Relaxed structures: P6/mmm YSi2(11-20) on P6/mmm AlB2(0001)

2 cells of YSi2(11-20) on 7 of AlB2(0001), with [1-101] along [5-4-10]; the film is strained by −0.6% and −2.8% in the plane and +2.4% along its normal. The learned potential PET-MAD placed the film on the substrate, for up to three pairs of terminations. DFT then relaxed up to 6 Å on each side of the interface, with the rest of the substrate held and the rest of the film rigid, and the same atoms of each slab alone.

The interface (28 Al, 56 B, 24 Si and 12 Y atoms), relaxed in r2SCAN+rVV10:
120
Lattice="-1.4942 7.7639 0 -5.9766 -5.1759 0 0 0 38.4" pbc="T T F"
Al -5.972 -5.167 7.247
Al -4.478 -2.579 7.247
Al -5.972 0.009 7.247
Al -2.984 0.009 7.247
Al -4.478 2.597 7.247
Al -1.49 2.597 7.247
Al -2.984 5.185 7.247
B -5.972 -3.447 9.029
B -5.97 -1.722 9.028
B -2.982 -1.722 9.028
B -4.477 -0.859 9.029
B -1.489 -0.859 9.029
B -4.476 0.866 9.028
B -1.487 0.866 9.028
B -5.972 1.729 9.029
B -2.983 1.729 9.029
B -5.97 3.454 9.028
B -2.982 3.454 9.028
B -4.477 4.317 9.029
B -1.489 4.317 9.029
B -1.487 6.042 9.028
Al -4.484 -2.584 10.617
Al -5.978 0.004 10.617
Al -2.99 0.004 10.617
Al -0.001 0.004 10.617
Al -4.484 2.592 10.617
Al -1.496 2.592 10.617
Al -2.99 5.18 10.617
B -5.977 -3.451 12.243
B -5.977 -1.725 12.243
B -2.988 -1.725 12.243
B -4.482 -0.863 12.243
B -1.494 -0.863 12.243
B -4.482 0.863 12.243
B -1.494 0.863 12.243
B -5.977 1.725 12.243
B -2.988 1.725 12.243
B -5.977 3.451 12.243
B -2.988 3.451 12.243
B -4.482 4.313 12.243
B -1.494 4.313 12.243
B -1.494 6.039 12.243
Al -4.482 -2.588 13.875
Al -5.977 0 13.875
Al -2.988 0 13.875
Al 0 0 13.875
Al -4.482 2.588 13.875
Al -1.494 2.588 13.875
Al -2.988 5.176 13.875
B -5.972 -3.452 15.471
B -5.979 -1.727 15.471
B -2.99 -1.725 15.499
B -4.479 -0.865 15.501
B -1.491 -0.865 15.469
B -4.486 0.862 15.525
B -1.497 0.86 15.47
B -5.974 1.725 15.495
B -2.986 1.723 15.495
B -2.989 3.449 15.496
B -5.977 3.45 15.493
B -4.477 4.312 15.524
B -1.491 4.31 15.489
B -1.496 6.038 15.488
Al -7.46 2.584 17.138
Al -1.496 2.584 17.137
Al -4.457 -2.584 17.201
Al -5.939 -0.012 17.209
Al -3.008 -0.014 17.2
Al -3.022 5.179 17.209
Al -4.479 2.587 17.261
B -5.981 -3.456 18.579
B -5.984 -1.744 18.622
B -1.483 -0.853 18.608
B -1.48 0.858 18.576
B -1.493 4.313 18.648
B -5.971 1.71 18.662
B -2.949 1.726 18.742
B -6.003 3.442 18.738
B -2.985 3.458 18.67
B -1.49 6.033 18.658
B -2.981 -1.711 18.789
B -4.484 -0.883 18.804
B -4.446 0.865 18.803
B -4.511 4.305 18.822
Si -6.899 2.006 20.535
Si -1.993 3.127 20.508
Y -5.093 -2.643 20.917
Y -2.297 0.002 20.928
Si -5.168 0.448 20.858
Si -3.73 4.67 20.886
Si -5.897 -4.795 22.866
Si -4.497 -0.45 22.942
Si -1.508 2.153 22.856
Si -2.908 -2.187 22.957
Y -1.46 5.146 23.013
Y -4.45 2.558 23.056
Si -6.721 2.143 25.019
Si -2.162 2.951 25.025
Y -5.183 -2.623 25.103
Y -2.208 -0.043 25.101
Si -5.184 0.378 25.063
Si -3.696 4.716 25.059
Si -5.921 -4.801 27.131
Si -2.933 -2.214 27.131
Si -4.438 -0.475 27.13
Si -1.449 2.113 27.13
Y -4.433 2.538 27.107
Y -1.445 5.126 27.107
Y -5.182 -2.637 29.192
Y -2.194 -0.049 29.192
Si -5.156 0.353 29.184
Si -6.701 2.137 29.186
Si -2.167 2.94 29.184
Si -3.713 4.725 29.186
Y -4.437 2.541 31.022
Y -1.449 5.129 31.022
Si -5.897 -4.827 31.293
Si -2.909 -2.239 31.293
Si -4.47 -0.439 31.293
Si -1.482 2.149 31.293

The strained slab of P6/mmm YSi2(11-20) alone (24 Si and 12 Y atoms), relaxed in r2SCAN+rVV10:
36
Lattice="-1.4942 7.7639 0 -5.9766 -5.1759 0 0 0 24" pbc="T T F"
Si -5.124 0.4 6.841
Si -6.742 2.123 6.842
Si -2.136 2.988 6.842
Si -3.754 4.711 6.842
Y -5.186 -2.621 7.128
Y -2.197 -0.033 7.128
Si -5.913 -4.798 8.95
Si -2.925 -2.21 8.95
Si -4.457 -0.444 8.949
Si -1.469 2.144 8.949
Y -4.438 2.555 8.975
Y -1.45 5.143 8.975
Y -5.184 -2.623 11.021
Y -2.196 -0.035 11.021
Si -5.197 0.391 10.989
Si -6.666 2.128 10.988
Si -2.209 2.979 10.989
Si -3.678 4.716 10.988
Si -5.925 -4.787 13.023
Si -2.937 -2.199 13.023
Si -4.441 -0.46 13.021
Si -1.453 2.127 13.021
Y -4.437 2.553 12.998
Y -1.449 5.141 12.998
Y -5.186 -2.622 15.083
Y -2.198 -0.034 15.083
Si -5.16 0.367 15.075
Si -6.705 2.152 15.077
Si -2.171 2.955 15.075
Si -3.717 4.74 15.077
Y -4.441 2.556 16.914
Y -1.453 5.144 16.914
Si -5.901 -4.813 17.185
Si -2.913 -2.225 17.185
Si -4.474 -0.424 17.184
Si -1.486 2.164 17.184

The interface (28 Al, 56 B, 24 Si and 12 Y atoms), relaxed in r2SCAN+rVV10:
120
Lattice="-1.4942 7.7639 0 -5.9766 -5.1759 0 0 0 38.4" pbc="T T F"
B -5.964 -3.439 7.195
B -5.963 -1.714 7.196
B -2.975 -1.714 7.196
B -4.47 -0.851 7.195
B -1.481 -0.851 7.195
B -4.469 0.874 7.196
B -1.481 0.874 7.196
B -5.964 1.737 7.195
B -2.975 1.737 7.195
B -5.963 3.462 7.196
B -2.975 3.462 7.196
B -4.47 4.325 7.195
B -1.481 4.325 7.195
B -1.481 6.05 7.196
Al -5.965 -5.166 8.701
Al -4.471 -2.578 8.701
Al -5.965 0.01 8.701
Al -2.976 0.01 8.701
Al -4.471 2.598 8.701
Al -1.482 2.598 8.701
Al -2.977 5.186 8.701
B -5.968 -3.45 10.445
B -5.968 -1.725 10.445
B -2.98 -1.725 10.445
B -4.474 -0.862 10.445
B -1.486 -0.862 10.445
B -4.474 0.863 10.445
B -1.485 0.863 10.445
B -5.968 1.726 10.445
B -2.98 1.726 10.445
B -5.968 3.451 10.445
B -2.98 3.451 10.445
B -4.474 4.314 10.445
B -1.486 4.314 10.445
B -1.485 6.039 10.445
Al -4.482 -2.588 12.045
Al -5.977 0 12.045
Al -2.988 0 12.045
Al 0 0 12.045
Al -4.482 2.588 12.045
Al -1.494 2.588 12.045
Al -2.988 5.176 12.045
B -5.977 -3.451 13.677
B -5.977 -1.725 13.677
B -2.988 -1.725 13.677
B -4.482 -0.863 13.677
B -1.494 -0.863 13.677
B -4.482 0.863 13.677
B -1.494 0.863 13.677
B -5.977 1.725 13.677
B -2.988 1.725 13.677
B -5.977 3.451 13.677
B -2.988 3.451 13.677
B -4.482 4.313 13.677
B -1.494 4.313 13.677
B -1.494 6.039 13.677
Al -4.481 -2.581 15.349
Al -5.983 -0.009 15.349
Al -3.003 -0.006 15.318
Al -4.488 2.597 15.318
Al -1.484 2.592 15.318
Al -2.991 5.175 15.334
Al -1.493 7.752 15.318
B -1.498 0.857 16.923
B -2.991 1.727 16.923
B -4.486 4.313 16.893
B -1.498 6.035 16.893
B -5.976 -3.452 16.951
B -5.983 -1.723 16.977
B -2.99 -1.736 16.986
B -4.483 -0.868 16.975
B -1.489 -0.873 16.951
B -4.491 0.86 16.95
B -5.977 1.715 16.972
B -5.983 3.457 16.972
B -3.002 3.457 16.952
B -1.5 4.32 16.985
Al -3.037 0.044 18.538
Al -1.455 2.539 18.537
Al -4.475 2.623 18.579
Al -1.513 7.722 18.579
Al -4.367 -2.591 18.774
Al -6.111 -0.001 18.772
Al -2.997 5.171 18.775
Si -5.972 -3.52 20.67
Si -4.51 0.923 20.667
Si -2.984 -0.951 20.826
Si -1.526 3.528 20.827
Y -4.486 3.899 21.242
Y -1.517 6.442 21.241
Si -5.278 -4.279 22.959
Si -2.275 -1.692 23.036
Y -5.244 -1.299 23.042
Y -2.255 1.289 23.027
Si -5.207 1.678 22.957
Si -2.234 4.269 23.035
Si -5.984 -3.482 25.055
Si -3.026 -0.867 25.086
Si -4.508 0.89 25.06
Si -1.49 3.451 25.09
Y -4.494 3.88 25.139
Y -1.514 6.467 25.14
Si -5.255 -4.303 27.144
Si -2.267 -1.715 27.144
Y -5.251 -1.29 27.122
Y -2.263 1.298 27.122
Si -5.245 1.722 27.146
Si -2.256 4.31 27.146
Si -5.973 -3.476 29.198
Si -2.985 -0.888 29.198
Si -4.53 0.897 29.2
Si -1.542 3.485 29.2
Y -4.506 3.887 29.206
Y -1.517 6.475 29.206
Y -5.255 -1.287 31.037
Y -2.266 1.301 31.037
Si -5.288 -4.267 31.307
Si -2.299 -1.679 31.307
Si -5.221 1.696 31.308
Si -2.232 4.284 31.308
